Relaxed structures: amorphous SiO2/HfO2 with an oxide layer of 75% Ac and 25% Cs

Each slab has the added oxide between SiO2 below and HfO2 above. Learned potentials melted, quenched and relaxed it. DFT then relaxed only its middle, for up to 12 steps.

A slab (Ac6Cs2Hf24O106Si24), relaxed in r2SCAN:
162
Lattice="10.5 0 0 0 10.5 0 0 0 30" pbc="T T F"
O 8.869 8.301 5.435
O 10.175 5.834 5.556
O 0.759 0.532 5.693
O 0.396 3.266 5.738
O 6.502 7.397 5.682
O 6.655 10.052 5.685
O 6.299 2.237 5.822
O 8.28 4 5.837
O 0.887 8.255 5.997
Si 10.03 7.358 6.123
Si 7.415 8.677 6.079
Si 9.808 4.388 6.231
O 5.803 4.938 6.234
Si 6.811 3.659 6.428
Si 0.844 1.93 6.543
Si 6.358 0.833 6.666
Si 0.954 9.727 6.678
Si 6.037 6.415 6.878
O 2.39 1.992 7.106
O 2.43 9.941 7.346
O 4.859 0.7 7.382
O 4.779 7.23 7.519
O 7.738 0.859 7.565
O 10.222 1.77 7.743
O 9.678 7.114 7.686
O 7.6 8.695 7.722
O 10.159 9.803 7.7
Si 3.263 0.778 7.817
O 9.866 4.404 7.846
O 6.827 3.411 8.025
O 7.197 6.24 8.036
Si 9.21 0.554 8.212
Si 8.287 7.394 8.454
O 2.878 5.903 8.587
O 4.265 3.652 8.844
O 1.57 3.721 8.88
Si 3.914 7.117 8.863
Si 0.079 4.245 9.25
Si 5.831 3.469 9.285
Si 2.929 4.443 9.259
O 3.157 0.887 9.422
O 3.028 8.344 9.406
O 8.948 0.31 9.803
O 5.934 2.06 10.023
O 8.609 7.436 10.014
O 0.042 5.629 10.066
O 4.962 6.826 10.116
O 9.981 3.076 10.194
O 6.246 4.613 10.331
O 0.577 8.153 10.508
Si 9.967 6.969 10.822
Si 2.138 8.362 10.763
O 2.844 4.633 10.864
Si 2.867 0.799 11
Si 5.807 5.904 11.206
Si 8.56 0.217 11.408
O 1.599 1.752 11.368
Si 0.112 2.405 11.524
O 2.431 9.792 11.464
Si 5.835 1.673 11.59
O 6.952 0.482 11.685
O 4.253 1.126 11.801
O 2.618 7.199 11.813
O 9.464 1.43 12.081
Si 3.075 5.665 12.066
O 6.996 6.414 12.094
O 8.914 9.419 12.236
O 4.655 5.587 12.379
O 9.849 6.68 12.378
O 6.08 2.821 12.648
O 0.219 3.637 12.577
Cs 5.445 8.865 13.217
O 2.374 5.053 13.367
Ac 8.251 4.853 13.563
Si 1.149 4.085 13.841
Ac 10.093 8.537 14.117
O 1.808 2.823 14.553
Ac 4.581 3.322 14.572
O 0.152 4.92 14.746
O 6.612 4.207 15.097
O 5.043 1.037 15.328
O 8.936 6.667 15.303
O 9.487 2.081 15.748
O 3.897 8.827 15.704
O 1.588 0.24 15.839
O 9.359 9.645 16.095
Hf 0.833 2.084 16.267
O 3.242 5.58 16.263
O 0.882 7.715 16.283
Hf 3.593 0.25 16.456
Hf 10.368 5.941 16.51
Ac 7.577 0.944 16.567
Hf 2.9 7.542 16.795
Cs 6.509 6.221 16.949
O 3.112 2.506 16.967
O 0.656 3.992 17.19
Hf 0.183 9.629 17.618
Hf 2.847 4.347 17.842
O 2.485 9.338 17.928
O 4.807 0.314 18.093
O 9.185 5.633 18.079
O 0.696 1.05 18.156
O 1.521 5.999 18.383
O 4.095 7.37 18.359
O 8.715 10.218 18.547
O 7.312 2.177 18.603
O 4.559 4.601 18.815
O 0.115 8.267 19.13
Hf 10.456 4.409 19.17
Hf 4.094 9.341 19.376
O 1.834 3.389 19.487
Ac 5.099 2.282 19.762
O 5.808 8.28 19.832
Hf 8.413 1.159 19.959
O 9.803 2.757 19.955
Ac 8.232 7.68 19.96
Hf 1.227 1.546 20.095
Hf 4.803 6.428 20.105
Hf 1.486 7.104 20.175
O 3.07 0.599 20.364
O 6.643 0.508 20.638
O 6.595 5.719 20.566
O 10.282 5.816 20.595
O 2.977 8.323 20.606
O 10.209 0.304 20.663
O 2.987 5.698 20.667
O 1.337 1.667 22.244
O 4.841 1.662 22.243
O 8.345 1.665 22.247
O 1.341 6.917 22.256
O 4.843 6.912 22.252
O 8.348 6.915 22.251
O 4.84 4.386 22.441
O 8.346 4.388 22.446
O 1.345 9.637 22.443
O 4.846 9.635 22.438
O 8.349 9.637 22.441
O 1.344 4.39 22.451
Hf 3.095 0.252 22.723
Hf 6.597 0.253 22.727
Hf 10.096 0.256 22.729
Hf 3.094 5.504 22.739
Hf 6.593 5.503 22.732
Hf 10.095 5.506 22.74
Hf 1.342 2.914 23.834
Hf 4.841 2.914 23.829
Hf 8.343 2.917 23.833
Hf 1.346 8.171 23.838
Hf 4.847 8.168 23.833
Hf 8.348 8.169 23.834
O 3.091 1.621 24.194
O 6.592 1.621 24.199
O 10.093 1.624 24.204
O 3.095 6.875 24.21
O 6.598 6.873 24.204
O 10.095 6.876 24.213
O 3.095 4.063 24.266
O 6.59 4.063 24.256
O 10.092 4.065 24.266
O 3.098 9.318 24.257
O 6.596 9.315 24.255
O 10.097 9.32 24.261

A slab (Ac6Cs2Hf24O106Si24), relaxed in r2SCAN:
162
Lattice="10.5 0 0 0 10.5 0 0 0 30" pbc="T T F"
O 4.819 0.511 5.272
O 2.461 5.691 5.435
O 5.513 8.206 5.424
O 1.726 8.403 5.539
O 7.354 10.024 5.54
O 10.147 10.12 5.512
O 2.208 0.648 5.6
O 3.628 3.132 5.626
O 5.112 5.533 5.612
O 7.657 6.452 5.577
O 10.402 6.494 5.806
Si 3.611 1.467 5.948
Si 5.764 9.775 5.867
Si 3.704 4.766 6.038
Si 6.106 6.777 6.016
Si 1.202 9.896 6.018
Si 1.471 6.856 6.073
Si 8.765 9.824 6.356
Si 8.962 6.721 6.548
O 8.879 8.307 6.952
O 8.666 0.412 7.546
O 3.866 1.414 7.549
O 5.441 9.821 7.474
O 6.324 6.992 7.621
O 1.096 9.805 7.623
O 8.414 3.063 7.694
O 3.632 4.993 7.659
O 1.766 6.825 7.682
O 8.94 5.704 7.827
Si 7.987 1.631 8.343
Si 5.03 0.634 8.366
O 6.371 1.542 8.416
Si 3.048 6.274 8.504
Si 8.961 4.293 8.624
O 4.09 7.516 8.702
Si 5.616 7.947 8.697
O 0.04 3.918 8.984
Si 0.647 9.451 9.178
O 10.064 8.308 9.312
O 2.013 2.228 9.568
O 0.054 0.366 9.703
O 4.339 0.678 9.828
O 6.423 8.58 9.834
O 8.35 1.614 9.892
O 7.969 4.434 9.893
O 2.85 5.712 9.96
Si 0.824 3.152 10.226
O 1.898 9.145 10.216
Si 3.393 1.909 10.377
O 4.138 3.379 10.478
Si 9.53 0.968 10.795
Si 3.21 4.603 11.061
Ac 8.661 8.035 11.175
O 10.387 2.316 11.282
O 1.684 4.038 11.342
Si 8.175 4.503 11.524
O 9.667 5.077 11.719
Si 1.734 8.638 11.781
O 3.072 1.602 11.911
O 8.98 10.449 11.857
O 7.252 5.786 12.046
O 2.85 7.494 12
O 0.282 8.171 12.215
O 3.886 5.171 12.403
O 7.755 3.269 12.453
O 2.131 9.862 12.843
Si 2.949 0.687 13.238
Si 3.187 6.48 13.238
Ac 0.216 4.262 13.639
O 7.366 7.782 13.572
Si 7.386 6.169 13.656
O 4.42 0.502 13.832
O 1.856 5.842 13.893
Ac 5.86 2.783 13.957
O 4.136 7.249 14.242
O 2.016 1.598 14.271
O 6.329 5.289 14.536
O 8.739 5.683 14.504
Cs 9.983 9.923 14.518
Ac 5.625 8.977 14.827
O 7.169 0.753 14.991
O 3.929 3.008 15.575
Si 2.538 2.204 15.742
O 1.344 3.287 16.144
O 6.933 3.354 16.359
Hf 7.503 5.391 16.355
Cs 1.709 7.296 16.469
O 6.724 7.284 16.522
Hf 7.482 1.415 16.745
O 2.765 0.959 16.768
O 9.538 1.851 16.848
O 4.351 8.736 16.966
O 9.271 5.09 17.227
O 5.614 1.071 17.405
O 4.046 5.787 17.388
Hf 0.165 3.75 17.765
Ac 4.815 3.564 17.952
Hf 5.238 7.133 17.951
Hf 4.041 10.476 18.031
O 8.053 0.115 18.317
O 6.626 5.479 18.31
O 0.516 9.69 18.354
Hf 10.045 0.867 18.539
O 1.162 5.214 18.679
O 1.111 2.204 18.809
O 9.141 2.982 19.217
O 5.601 9.175 19.247
O 3.912 1.428 19.434
O 2.951 9.305 19.531
O 4.122 6.83 19.931
O 3.582 3.961 19.956
Ac 8.365 5.718 20.033
O 9.346 8.169 19.989
Hf 7.724 9.36 20.134
Hf 2.401 5.521 20.228
Hf 0.749 9.143 20.229
O 9.36 0.358 20.442
Hf 2.409 2.237 20.386
Hf 7.964 2.064 20.558
Hf 4.351 8.59 20.681
O 6.732 0.5 20.935
O 6.982 3.753 20.869
O 1.473 7.363 20.883
O 6.739 7.626 20.889
O 1.46 0.44 20.953
O 1.314 3.948 21.002
O 2.806 2.159 22.534
O 2.802 5.657 22.533
O 2.808 9.172 22.535
O 8.059 2.159 22.552
O 8.054 5.662 22.551
O 8.063 9.168 22.552
O 0.277 2.159 22.738
O 5.533 2.161 22.744
O 0.274 5.658 22.734
O 5.529 5.663 22.738
O 0.28 9.161 22.739
O 5.534 9.164 22.743
Hf 1.394 0.411 23.02
Hf 6.648 0.412 23.037
Hf 1.39 3.909 23.017
Hf 6.644 3.911 23.034
Hf 1.389 7.409 23.016
Hf 6.643 7.412 23.035
Hf 4.053 2.16 24.125
Hf 9.311 2.156 24.134
Hf 4.052 5.66 24.122
Hf 9.308 5.657 24.134
Hf 4.056 9.164 24.123
Hf 9.313 9.159 24.135
O 2.763 0.415 24.495
O 8.017 0.411 24.513
O 2.759 3.912 24.491
O 8.013 3.91 24.508
O 2.76 7.413 24.485
O 8.014 7.411 24.508
O 10.456 7.405 24.55
O 5.203 0.411 24.557
O 10.46 0.408 24.555
O 5.199 3.913 24.552
O 10.456 3.908 24.552
O 5.199 7.411 24.553

A slab (Ac6Cs2Hf24O106Si24), relaxed in r2SCAN:
162
Lattice="10.5 0 0 0 10.5 0 0 0 30" pbc="T T F"
O 3.032 5.545 5.28
O 1.016 7.548 5.314
O 3.666 2.724 5.357
O 10.329 9.98 5.505
O 8.821 7.913 5.581
O 4.324 0.111 5.741
O 6.169 8.656 5.705
O 1.853 0.997 5.888
O 6.963 6.157 5.945
O 3.54 8.05 5.942
O 9.912 2.078 6.001
Si 3.625 4.202 6.046
Si 2.386 6.914 5.962
Si 10.304 8.427 5.983
Si 3.38 1.358 6.208
Si 7.364 7.682 6.248
Si 0.332 0.782 6.323
Si 4.714 9.126 6.286
O 7.902 3.769 6.433
O 5.187 4.408 6.414
O 10.488 4.592 6.725
Si 6.7 4.818 6.791
Si 9.413 3.357 6.869
O 2.556 3.998 7.27
O 1.871 6.428 7.445
O 10.494 8.426 7.613
Si 1.29 4.928 7.681
O 3.558 1.579 7.815
O 7.48 7.823 7.848
O 0.295 0.471 7.927
O 4.841 9.188 7.887
O 9.469 2.91 8.429
O 6.757 5.049 8.402
Si 10.331 9.633 8.703
O 4.723 3.605 9.029
O 5.66 0.962 9.09
Si 4.383 2.007 9.139
O 0.796 4.691 9.201
O 8.826 9.647 9.236
Si 5.243 9.898 9.304
Si 7.784 8.388 9.352
Si 5.931 4.448 9.645
Si 10.163 3.623 9.772
O 6.432 9.011 9.92
O 0.931 9.476 9.851
Cs 2.936 7.097 10.223
O 4.041 9.797 10.354
O 3.578 1.69 10.497
O 6.806 3.405 10.482
O 8.424 7.405 10.493
O 5.35 5.62 10.574
O 9.142 4.422 10.73
O 0.496 2.631 10.755
Si 0.807 9.587 11.46
Si 3.474 0.368 11.566
Si 7.849 3.911 11.636
O 10.482 0.41 11.935
O 0.002 8.289 11.892
Si 8.916 7.836 12.014
O 2.301 9.668 12.007
Si 0.775 1.854 12.148
Si 5.504 5.588 12.254
O 7.104 5.156 12.388
O 2.33 1.567 12.483
O 8.2 2.667 12.527
O 5.054 7.035 12.72
O 7.95 8.917 12.686
O 4.567 0.333 12.762
O 4.581 4.419 12.865
O 9.248 6.678 13.154
O 0.152 2.411 13.543
Ac 8.255 0.685 13.696
Cs 2.015 6.021 13.896
Ac 4.234 2.434 14.107
Ac 5.307 8.791 14.356
Si 8.88 7.254 14.629
O 6.282 1.442 14.759
O 7.239 7.026 14.784
O 9.615 8.654 14.999
Hf 0.484 2.272 15.472
O 4.322 6.959 15.626
O 1.977 3.543 15.789
O 9.092 6.076 15.818
O 9.165 1.724 15.938
O 6.857 4.41 15.912
O 1.381 0.607 15.955
Si 7.376 5.857 15.989
O 6.885 9.542 16.153
O 1.392 7.817 16.431
O 3.673 9.48 16.465
Hf 0.327 9.353 16.577
O 4.07 2.162 16.726
Ac 6.885 2.003 16.956
Hf 3.341 7.513 17.12
O 6.837 6.732 17.256
O 2.443 5.729 17.504
Hf 3.174 0.532 17.561
Hf 2.889 3.825 17.633
O 9.488 8.434 17.758
Hf 7.543 8.791 17.782
Ac 0.037 6.105 18.245
O 1.444 10.028 18.316
O 8.006 0.129 18.429
O 0.935 3.815 18.43
O 4.813 4.459 18.445
O 4.752 0.068 18.762
O 8.07 5.118 18.776
O 4.399 7.478 18.902
O 2.662 2.121 19.025
Hf 6.059 5.974 19.04
O 6.698 7.996 19.517
O 7.17 2.398 19.678
O 1.202 7.513 19.677
Hf 4.98 9.13 20.096
Hf 1.218 9.287 20.189
Hf 8.322 0.738 20.257
O 9.687 2.297 20.255
Ac 4.758 2.639 20.343
Hf 1.109 3.228 20.318
Hf 8.312 3.963 20.314
O 10.175 4.755 20.706
O 2.832 4.144 20.79
O 6.441 4.827 20.76
O 3.089 9.769 20.773
O 9.936 10.063 20.762
O 6.489 10.335 20.827
O 1.237 1.109 22.425
O 4.744 1.111 22.42
O 8.247 1.105 22.429
O 1.234 6.357 22.425
O 4.743 6.356 22.421
O 8.239 6.356 22.425
O 1.238 3.832 22.614
O 4.741 3.835 22.614
O 8.238 3.828 22.614
O 1.242 9.085 22.616
O 4.746 9.086 22.605
O 8.248 9.081 22.616
Hf 2.988 4.952 22.907
Hf 6.492 4.953 22.908
Hf 9.987 4.951 22.907
Hf 2.995 10.204 22.903
Hf 6.498 10.204 22.903
Hf 9.995 10.204 22.914
Hf 1.24 2.368 24.006
Hf 4.742 2.369 24.003
Hf 8.24 2.367 24.009
Hf 1.239 7.618 24.006
Hf 4.742 7.621 23.998
Hf 8.241 7.616 24.007
O 2.996 1.08 24.371
O 6.492 1.08 24.372
O 9.995 1.079 24.386
O 2.989 3.521 24.434
O 6.49 3.522 24.438
O 9.989 3.519 24.434
O 2.99 6.332 24.371
O 6.492 6.33 24.377
O 9.989 6.327 24.377
O 2.995 8.771 24.428
O 6.49 8.772 24.429
O 9.992 8.769 24.441

A slab (Ac6Cs2Hf24O106Si24), relaxed in r2SCAN:
162
Lattice="10.5 0 0 0 10.5 0 0 0 30" pbc="T T F"
O 9.397 2.346 5.214
O 0.727 4.237 5.247
O 8.346 4.826 5.221
Si 9.644 3.925 5.615
O 1.41 1.772 5.683
O 10.32 10.194 5.705
O 6.551 6.678 5.827
O 3.377 3.662 5.891
Si 10.37 1.303 6
Si 1.814 3.294 6.094
O 2.364 9.515 6.208
Si 7.235 5.285 6.337
O 4.699 8.564 6.433
O 6.019 4.172 6.482
Si 0.819 9.331 6.659
O 4.219 6.012 6.752
Si 5.361 7.169 6.819
Si 4.443 4.417 6.875
O 0.429 7.787 6.988
O 9.6 4.135 7.202
Si 3.451 9.07 7.337
O 9.992 1.498 7.581
O 1.483 3.366 7.692
O 7.773 5.666 7.847
O 2.749 7.837 8.174
O 0.869 9.965 8.159
Si 0.24 4.218 8.321
Si 1.226 7.245 8.336
O 5.928 7.349 8.347
O 4.053 10.207 8.34
O 4.112 3.984 8.399
O 0.948 5.666 8.432
Si 10.428 0.563 8.835
Si 7.286 6.684 8.946
O 8.291 7.9 9.153
O 9.233 10.194 9.524
O 0.398 7.899 9.633
O 5.287 1.548 9.654
O 9.8 4.084 9.669
Si 4.565 0.097 9.844
Si 3.943 4.606 9.9
Si 9.478 8.593 9.947
O 4.041 6.16 10.03
O 0.703 1.157 10.135
O 7.471 2.977 10.14
O 7.438 5.705 10.245
Si 8.356 4.324 10.441
O 2.57 4.023 10.569
O 5.534 9.591 10.614
O 3.172 0.264 10.706
Si 5.946 2.581 10.714
O 5.121 3.937 10.804
Si 1.777 0.743 11.326
O 9.153 8.709 11.52
Ac 4.912 7.483 11.77
Ac 8.155 0.67 11.974
O 8.637 4.399 12.026
O 6.164 1.88 12.132
Si 2.153 3.701 12.091
O 2.047 2.075 12.198
O 2.545 7.77 12.181
O 0.721 4.351 12.349
O 1.261 10.103 12.39
O 9.74 2.136 12.738
Si 9.848 3.729 12.937
Si 9.021 8.292 13.13
Si 1.592 8.61 13.102
O 3.142 4.122 13.305
O 5.375 5.542 13.326
O 8.029 7.091 13.268
O 0.091 8.056 13.581
O 8.456 9.625 13.873
Cs 3.953 1.07 14.039
O 4.914 8.503 14.12
Si 4.19 4.97 14.238
O 9.587 4.206 14.426
O 2.288 8.698 14.613
Ac 7.477 5.246 14.653
O 3.462 6.286 14.908
Si 3.71 7.917 15.043
O 4.835 3.948 15.362
O 6.871 1.539 15.558
Cs 9.907 1.706 15.711
Ac 6.374 9.703 16.067
O 8.278 6.659 16.461
Ac 10.308 8.24 16.519
O 4.141 8.312 16.543
Hf 5.839 2.739 16.705
O 4.687 0.958 16.926
O 7.253 4.181 17.01
O 1.106 10.167 17.13
O 8.4 9.83 17.373
O 1.448 6.826 17.592
Hf 8.051 5.642 18.204
O 5.013 3.268 18.605
O 9.907 1.736 18.703
O 2.664 2.07 18.746
O 6.314 6.759 18.654
O 9.61 7.039 18.716
Ac 3.251 7.943 18.748
Hf 1.222 0.579 18.832
O 6.646 1.37 18.752
Hf 4.443 0.753 18.885
O 9.693 4.473 18.901
Hf 8.416 0.349 19.05
Hf 0.829 5.707 19.135
O 5.396 9.402 19.106
O 2.993 5.159 19.152
Hf 5.044 5.24 19.435
O 2.86 10.097 19.442
O 10.326 9.787 19.596
O 7.034 4.503 19.753
Hf 6.327 2.764 20.342
Hf 9.999 2.958 20.339
Hf 6.397 8.075 20.312
Hf 2.884 3.265 20.369
Hf 9.666 8.128 20.424
O 7.938 9.428 20.373
O 1.101 4.214 20.567
O 4.741 6.899 20.71
O 0.925 7.01 20.651
O 4.591 1.602 20.755
O 1.054 1.698 20.794
O 8.196 1.869 20.774
O 8.04 6.903 20.836
O 4.677 4.128 20.985
O 2.839 2.844 22.456
O 6.339 2.846 22.457
O 9.833 2.848 22.458
O 2.839 8.096 22.468
O 6.34 8.098 22.469
O 9.832 8.099 22.47
O 2.841 0.317 22.653
O 6.342 0.318 22.657
O 9.84 0.319 22.657
O 2.841 5.57 22.66
O 6.343 5.571 22.661
O 9.842 5.572 22.664
Hf 1.091 1.433 22.939
Hf 4.593 1.432 22.939
Hf 8.09 1.436 22.942
Hf 1.091 6.685 22.953
Hf 4.593 6.684 22.953
Hf 8.091 6.688 22.956
Hf 2.841 4.095 24.042
Hf 6.342 4.095 24.044
Hf 9.841 4.096 24.045
Hf 2.841 9.351 24.048
Hf 6.341 9.35 24.051
Hf 9.84 9.352 24.052
O 1.09 2.802 24.41
O 4.591 2.801 24.411
O 8.089 2.803 24.417
O 1.088 8.056 24.423
O 4.59 8.055 24.425
O 8.088 8.056 24.431
O 8.091 -0.001 24.473
O 1.095 5.243 24.476
O 4.591 5.242 24.475
O 8.093 5.244 24.477
O 1.092 10.498 24.47
O 4.59 10.498 24.471

A slab (Ac6Cs2Hf24O106Si24), relaxed in r2SCAN:
162
Lattice="10.5 0 0 0 10.5 0 0 0 30" pbc="T T F"
O 9.19 0.723 5.227
O 6.332 1.3 5.206
O 3.861 0.31 5.37
O 1.359 10.039 5.453
O 3.289 8.157 5.633
O 3.444 5.372 5.786
Si 7.74 1.018 5.981
Si 2.856 9.693 6.016
Si 10.483 0.13 6.098
Si 4.929 1.329 6.06
O 4.402 2.863 6.14
Si 3.821 6.833 6.412
O 5.456 6.79 6.429
Si 3.469 4.04 6.735
O 7.414 4.981 6.699
O 1.947 3.514 6.785
O 8.003 7.577 6.795
O 7.447 10.14 6.762
O 9.841 3.925 6.933
O 0.426 1.409 6.968
O 7.867 2.301 6.967
O 9.927 9.384 6.971
Si 6.879 6.454 7.124
Si 0.567 2.962 7.36
Si 8.284 3.799 7.395
Si 8.409 9.022 7.4
O 5.157 0.792 7.594
O 3.045 9.826 7.646
O 3.082 6.84 7.891
O 3.98 4.497 8.241
O 5.314 8.679 8.414
Si 4.472 10.071 8.419
O 6.716 6.516 8.743
O 0.556 2.949 8.978
O 8.104 3.951 8.987
O 8.279 9.181 8.992
Si 3.407 5.788 9.071
Si 5.655 7.452 9.483
O 2.102 5.641 9.968
O 4.462 6.535 10.017
O 4.24 10.376 9.956
Cs 1.104 9.524 10.079
Si 0.532 2.966 10.575
Si 8.358 4.049 10.585
Si 7.621 9.058 10.559
O 6.486 7.93 10.736
O 1.753 1.969 10.914
O 9.429 2.807 10.897
O 8.876 5.548 11.107
O 6.692 10.323 11.09
O 6.981 3.69 11.264
O 0.747 4.259 11.511
Si 1.537 5.641 11.497
O 8.82 8.338 11.462
Si 4.972 10.333 11.482
O 0.514 6.9 11.668
O 4.271 1.237 11.994
Si 9.382 6.837 12.003
Si 2.685 1.584 12.257
O 4.682 4.061 12.331
O 4.452 9.04 12.254
Si 6.282 4.294 12.621
O 2.61 5.586 12.683
O 6.51 5.867 12.742
O 1.879 0.33 12.773
O 2.572 2.9 13.227
Si 3.448 4.287 13.326
O 9.239 6.803 13.622
Cs 9.669 2.491 13.92
O 6.803 3.458 13.878
Ac 6.16 7.792 13.991
O 5.827 10.275 14.191
Ac 2.511 9.136 14.278
O 3.793 4.623 14.845
O 1.047 7.255 14.972
O 8.233 0.325 15.245
Si 10 6.835 15.178
O 0.656 10.296 15.394
Si 6.645 0.129 15.497
O 4.217 7.805 15.555
O 6.885 6.298 15.918
Ac 6.034 4.011 16.04
O 9.959 5.418 15.955
O 9.197 8.038 16.042
O 6.578 9.215 16.449
O 3.299 10.401 16.354
O 6.087 1.328 16.46
Hf 9.574 10.184 16.574
O 10.321 1.809 16.667
Ac 2.615 5.969 16.684
Hf 1.63 0.919 16.968
Hf 4.503 8.99 17.235
Hf 7.539 7.396 17.39
O 4.378 4.558 17.797
O 7.341 3.223 18.028
Ac 9.752 3.883 18.001
O 3.005 7.989 18.036
O 0.712 10.027 17.974
O 8.477 0.566 18.246
Hf 6.649 1.434 18.436
O 1.864 2.244 18.424
O 5.745 7.579 18.384
O 1.389 5.026 18.556
O 8.345 6.041 18.641
O 5.115 10.324 18.733
O 8.664 8.588 18.84
O 5.216 2.255 19.718
Hf 4.64 4.193 19.675
Ac 1.669 8.855 19.854
Hf 8.785 10.258 20.118
O 3.477 6.005 20.235
Hf 1.528 1.956 20.347
O 6.085 5.38 20.333
Hf 8.737 7.127 20.321
Hf 5.211 7.194 20.314
O 10.483 0.728 20.352
O 2.938 0.559 20.537
O 7.004 0.595 20.455
Hf 1.589 5.181 20.489
O 0.043 6.363 20.453
Hf 4.888 0.32 20.647
O 0.252 3.56 20.763
O 3.043 3.494 20.854
O 6.938 8.247 20.923
O 3.918 8.746 20.877
O 9.964 8.727 20.957
O 1.626 1.961 22.533
O 5.122 1.962 22.535
O 8.625 1.961 22.534
O 1.626 7.212 22.537
O 5.123 7.211 22.538
O 8.622 7.213 22.538
O 1.623 4.483 22.726
O 5.124 4.483 22.731
O 8.624 4.483 22.729
O 1.623 9.733 22.729
O 5.127 9.736 22.727
O 8.623 9.733 22.732
Hf 3.373 3.365 23.019
Hf 6.873 3.366 23.019
Hf 10.374 3.365 23.018
Hf 3.375 8.616 23.021
Hf 6.872 8.614 23.024
Hf 10.374 8.615 23.023
Hf 1.624 0.7 24.115
Hf 5.125 0.7 24.116
Hf 8.624 0.699 24.117
Hf 1.624 5.949 24.116
Hf 5.123 5.949 24.119
Hf 8.624 5.949 24.117
O 3.372 1.989 24.491
O 6.875 1.983 24.486
O 10.373 1.985 24.487
O 3.371 4.798 24.545
O 6.875 4.794 24.548
O 10.374 4.796 24.546
O 3.373 7.24 24.494
O 6.871 7.234 24.494
O 10.374 7.236 24.491
O 3.375 10.049 24.544
O 10.374 10.046 24.549
O 6.873 10.043 24.553

A slab (Ac6Cs2Hf24O106Si24), relaxed in r2SCAN:
162
Lattice="10.5 0 0 0 10.5 0 0 0 30" pbc="T T F"
O 3.067 4.83 5.203
O 5.625 4.54 5.323
O 4.667 7.1 5.271
O 2.52 8.545 5.398
O 5.421 1.825 5.584
O 1.335 2.779 5.613
Si 4.436 5.567 5.717
O 0.04 7.7 5.733
O 4.965 9.688 5.716
O 0.708 10.421 5.656
O 9.241 5.176 5.844
Si 4.02 8.399 6.008
O 3.071 0.876 6.104
O 7.597 3.036 6.082
Si 1.106 8.886 6.116
Si 1.522 1.25 6.218
Si 5.995 3.208 6.188
Si 2.011 4.146 6.245
Si 4.64 0.647 6.349
Si 10.241 6.297 6.511
O 1.077 5.396 6.699
Si 8.636 4.002 6.813
O 4.352 5.691 7.338
O 9.753 3.099 7.554
O 2.792 3.655 7.598
O 3.855 8.33 7.637
O 5.402 3.393 7.712
O 1.316 8.785 7.742
O 1.115 1.322 7.763
O 5.012 0.699 7.934
O 9.558 6.74 7.93
O 7.817 4.798 7.969
Si 4.153 4.334 8.197
Si 10.461 2.067 8.572
Si 2.661 8.774 8.66
Si 8.626 5.834 8.899
O 9.318 1.074 9.097
Si 4.147 0.911 9.329
O 7.65 7.013 9.448
O 3.073 10.151 9.418
O 3.303 2.317 9.546
O 4.187 5.02 9.683
O 2.655 7.495 9.734
O 1.783 4.887 9.81
O 0.691 2.675 9.897
O 8.775 9.261 10.149
Si 2.154 3.315 10.197
O 8.865 4.884 10.23
Si 2.933 5.965 10.266
Si 9.081 0.325 10.533
O 5.171 0.894 10.555
O 6.722 3.137 10.639
Si 7.934 8.027 10.661
O 7.666 0.781 11.164
Si 7.732 4.247 11.287
Si 6.354 1.702 11.382
O 6.5 8.094 11.546
O 10.255 0.555 11.556
O 2.474 3.37 11.791
O 6.732 5.411 11.894
O 3.016 5.976 11.882
O 8.659 7.241 11.947
Si 7.139 6.853 12.485
O 8.452 3.629 12.567
Ac 0.105 2.659 12.795
O 5.993 1.79 12.924
Si 2.845 4.647 12.928
Cs 3.691 9.018 12.895
O 4.199 4.347 13.667
O 1.49 4.71 13.793
Cs 8.061 10.01 13.898
O 6.815 6.979 14.034
O 10.194 1.279 14.488
Ac 6.314 3.571 14.582
O 8.616 5.564 15.423
Si 7.39 6.567 15.569
O 3.308 8.597 15.822
O 8.062 2.364 16.167
Ac 0.443 5.277 16.332
O 6.113 5.911 16.307
O 7.596 8.018 16.262
Hf 10.277 1.491 16.408
O 1.153 2.934 16.481
O 0.012 7.949 16.62
O 8.831 10.356 16.642
O 1.308 0.196 16.738
O 5.12 3.145 16.666
O 5.593 0.294 16.863
Hf 1.853 8.787 17.021
Ac 3.312 1.729 17.312
Ac 5.251 8.389 17.428
Hf 7.306 1.071 17.451
Hf 8.988 8.678 17.627
O 2.061 6.745 17.711
O 9.563 1.548 18.423
Ac 5.889 4.549 18.367
O 3.161 9.547 18.447
O 10.374 4.546 18.585
O 8.111 6.895 18.727
O 7.392 9.699 18.71
O 3.282 4.097 19.002
O 4.569 6.458 19.034
O 6.809 2.193 19.07
O 10.298 9.492 19.232
Hf 2.714 6.184 19.43
O 3.481 1.363 19.849
Si 8.851 6.717 20.135
O 10.499 6.712 20.057
Hf 10.158 1.166 20.163
O 5.191 8.727 20.154
Hf 10.426 4.285 20.443
Hf 3.507 9.851 20.364
O 1.114 2.58 20.47
O 2.319 7.976 20.49
Hf 6.983 9.393 20.62
Hf 3.194 3.149 20.697
O 8.946 2.777 20.808
Hf 0.421 8.567 20.834
O 5.279 3.51 20.869
Hf 6.898 2.316 21.004
O 8.601 8.071 21.012
O 1.872 5.046 21.09
O 8.613 5.394 21.055
O 1.51 10.402 21.141
O 8.512 0.3 21.174
O 5.643 0.483 21.198
O 3.487 4.027 22.8
O 6.987 4.028 22.798
O 10.49 4.029 22.799
O 3.487 9.277 22.798
O 6.989 9.278 22.795
O 10.489 9.279 22.797
O 3.489 1.305 22.992
O 6.988 1.304 22.991
O 10.49 1.306 22.991
O 3.489 6.553 22.995
O 6.99 6.554 22.991
O 10.489 6.555 22.992
Hf 1.738 0.192 23.282
Hf 5.238 0.192 23.281
Hf 8.739 0.192 23.28
Hf 1.738 5.441 23.284
Hf 5.238 5.441 23.283
Hf 8.739 5.441 23.282
Hf 3.489 2.776 24.383
Hf 6.989 2.776 24.382
Hf 10.489 2.777 24.381
Hf 3.49 8.027 24.382
Hf 6.989 8.027 24.379
Hf 10.489 8.028 24.382
O 1.74 1.63 24.806
O 5.239 1.631 24.806
O 8.738 1.63 24.805
O 1.736 4.072 24.758
O 5.238 4.073 24.757
O 8.738 4.07 24.755
O 1.739 6.88 24.807
O 5.24 6.882 24.805
O 8.739 6.88 24.807
O 1.736 9.322 24.755
O 5.239 9.322 24.754
O 8.737 9.321 24.752
